Relaxed crystal structures

CsNaFe4As4 (P4/mmm), relaxed in r2SCAN:
{"group": "P4/mmm", "cell": {"a": 3.941, "c": 14.044}, "sites": [["Cs", "1a", 0, 0, 0], ["Na", "1d", 0.5, 0.5, 0.5], ["Fe", "4i", 0, 0.5, 0.2727], ["As", "2g", 0, 0, 0.3714], ["As", "2h", 0.5, 0.5, 0.1744]]}

NaAs (P4/mmm), relaxed in r2SCAN:
{"group": "P4/mmm", "cell": {"a": 2.966, "c": 4.487}, "sites": [["As", "1a", 0, 0, 0], ["Na", "1d", 0.5, 0.5, 0.5]]}

Na2As (P-62m), relaxed in r2SCAN:
{"group": "P-62m", "cell": {"a": 8.393, "c": 3.281}, "sites": [["As", "1b", 0, 0, 0.5], ["As", "2c", "1/3", "2/3", 0], ["Na", "3f", 0.2893, 0, 0], ["Na", "3g", 0.6237, 0, 0.5]]}

Na2As (I4/mcm), relaxed in r2SCAN:
{"group": "I4/mcm", "cell": {"a": 7.002, "c": 6.36}, "sites": [["As", "4a", 0, 0, 0.25], ["Na", "8h", 0.2048, 0.7048, 0]]}

Na7As (P4/mmm), relaxed in r2SCAN:
{"group": "P4/mmm", "cell": {"a": 4.878, "c": 9.991}, "sites": [["As", "1a", 0, 0, 0], ["Na", "1c", 0.5, 0.5, 0], ["Na", "4i", 0, 0.5, 0.1998], ["Na", "1b", 0, 0, 0.5], ["Na", "1d", 0.5, 0.5, 0.5]]}

Na5As3 (P4/mmm), relaxed in r2SCAN:
{"group": "P4/mmm", "cell": {"a": 4.377, "c": 8.935}, "sites": [["As", "1a", 0, 0, 0], ["As", "1c", 0.5, 0.5, 0], ["Na", "4i", 0, 0.5, 0.2366], ["As", "1b", 0, 0, 0.5], ["Na", "1d", 0.5, 0.5, 0.5]]}

NaAs (Immm), relaxed in r2SCAN:
{"group": "Immm", "cell": {"a": 3.132, "b": 6.398, "c": 9.086}, "sites": [["As", "4g", 0, 0.1897, 0], ["Na", "4j", 0.5, 0, 0.2556]]}

CsNa2As4 (P4/mmm), relaxed in r2SCAN:
{"group": "P4/mmm", "cell": {"a": 3.998, "c": 10.893}, "sites": [["Na", "1a", 0, 0, 0], ["Na", "1c", 0.5, 0.5, 0], ["As", "4i", 0, 0.5, 0.2131], ["Cs", "1b", 0, 0, 0.5]]}
